Relaxed crystal structures

RbMg2Sb2 (I4/mmm), relaxed in r2SCAN:
{"group": "I4/mmm", "cell": {"a": 4.849, "c": 13.309}, "sites": [["Rb", "2a", 0, 0, 0], ["Mg", "4d", 0, 0.5, 0.25], ["Sb", "4e", 0, 0, 0.3692]]}

Rb2Na3Mg2Sb6 (P4mm), relaxed in r2SCAN:
{"group": "P4mm", "cell": {"a": 4.622, "c": 18.674}, "sites": [["Mg", "2c", 0.5, 0, 0], ["Sb", "1a", 0, 0, 0.0932], ["Rb", "1b", 0.5, 0.5, 0.1804], ["Na", "1a", 0, 0, 0.2581], ["Sb", "2c", 0.5, 0, 0.3714], ["Na", "1a", 0, 0, 0.5003], ["Na", "1b", 0.5, 0.5, 0.5004], ["Sb", "2c", 0.5, 0, 0.6311], ["Rb", "1a", 0, 0, 0.8043], ["Sb", "1b", 0.5, 0.5, 0.9098]]}

Na5Mg2Sb6 (P4mm), no spin, relaxed in r2SCAN:
{"group": "P4mm", "cell": {"a": 4.513, "c": 18.003}, "sites": [["Mg", "2c", 0.5, 0, 0], ["Sb", "1a", 0, 0, 0.1032], ["Na", "1b", 0.5, 0.5, 0.1441], ["Na", "1a", 0, 0, 0.273], ["Sb", "2c", 0.5, 0, 0.4005], ["Na", "1a", 0, 0, 0.538], ["Na", "1b", 0.5, 0.5, 0.5384], ["Sb", "2c", 0.5, 0, 0.6748], ["Na", "1a", 0, 0, 0.8258], ["Sb", "1b", 0.5, 0.5, 0.9049]]}

KNa2Mg2Sb4 (P4/nmm), relaxed in r2SCAN:
{"group": "P4/nmm", "origin": 2, "cell": {"a": 4.51, "c": 26.101}, "sites": [["Na", "2c", 0.25, 0.25, 0.9578], ["Sb", "2c", 0.25, 0.25, 0.0807], ["Mg", "4f", 0.75, 0.25, 0.1506], ["Sb", "2c", 0.25, 0.25, 0.7826], ["K", "2c", 0.25, 0.25, 0.2882], ["Sb", "4f", 0.75, 0.25, 0.4051], ["Na", "2c", 0.25, 0.25, 0.5]]}

Na4Mg2Bi2Sb3 (P4/nmm), relaxed in r2SCAN:
{"group": "P4/nmm", "origin": 2, "cell": {"a": 4.594, "c": 29.413}, "sites": [["Na", "2c", 0.25, 0.25, 0.9626], ["Sb", "2c", 0.25, 0.25, 0.0712], ["Mg", "4f", 0.75, 0.25, 0.1315], ["Sb", "2c", 0.25, 0.25, 0.8093], ["Na", "2c", 0.25, 0.25, 0.2329], ["Bi", "4f", 0.75, 0.25, 0.3308], ["Na", "2c", 0.25, 0.25, 0.4187], ["Na", "2c", 0.25, 0.25, 0.5813], ["Sb", "2b", 0.75, 0.25, 0.5]]}

Na6Mg2Bi3Sb4 (P4/nmm), relaxed in r2SCAN:
{"group": "P4/nmm", "origin": 2, "cell": {"a": 4.631, "c": 39.042}, "sites": [["Na", "2c", 0.25, 0.25, 0.9719], ["Sb", "2c", 0.25, 0.25, 0.0534], ["Mg", "4f", 0.75, 0.25, 0.0985], ["Sb", "2c", 0.25, 0.25, 0.8572], ["Na", "2c", 0.25, 0.25, 0.1745], ["Bi", "4f", 0.75, 0.25, 0.2473], ["Na", "2c", 0.25, 0.25, 0.3127], ["Na", "2c", 0.25, 0.25, 0.6873], ["Sb", "4f", 0.75, 0.25, 0.3744], ["Na", "2c", 0.25, 0.25, 0.4349], ["Na", "2c", 0.25, 0.25, 0.5651], ["Bi", "2b", 0.75, 0.25, 0.5]]}

K2Mg2BiSb2 (P4/nmm), relaxed in r2SCAN:
{"group": "P4/nmm", "origin": 2, "cell": {"a": 4.632, "c": 21.933}, "sites": [["K", "2c", 0.25, 0.25, 0.9435], ["Sb", "2c", 0.25, 0.25, 0.1151], ["Mg", "4f", 0.75, 0.25, 0.1956], ["Sb", "2c", 0.25, 0.25, 0.7272], ["K", "2c", 0.25, 0.25, 0.3512], ["Bi", "2b", 0.75, 0.25, 0.5]]}

RbNa2Mg2Sb4 (P4/nmm), relaxed in r2SCAN:
{"group": "P4/nmm", "origin": 2, "cell": {"a": 4.523, "c": 26.763}, "sites": [["Na", "2c", 0.25, 0.25, 0.9589], ["Sb", "2c", 0.25, 0.25, 0.0787], ["Mg", "4f", 0.75, 0.25, 0.1468], ["Sb", "2c", 0.25, 0.25, 0.7887], ["Rb", "2c", 0.25, 0.25, 0.2876], ["Sb", "4f", 0.75, 0.25, 0.4076], ["Na", "2c", 0.25, 0.25, 0.5]]}

KNa2Zn2Sb4 (P4/nmm), relaxed in r2SCAN:
{"group": "P4/nmm", "origin": 2, "cell": {"a": 4.386, "c": 25.6}, "sites": [["Na", "2c", 0.25, 0.25, 0.9542], ["Sb", "2c", 0.25, 0.25, 0.0813], ["Zn", "4f", 0.75, 0.25, 0.1481], ["Sb", "2c", 0.25, 0.25, 0.7888], ["K", "2c", 0.25, 0.25, 0.2839], ["Sb", "4f", 0.75, 0.25, 0.4027], ["Na", "2c", 0.25, 0.25, 0.5]]}
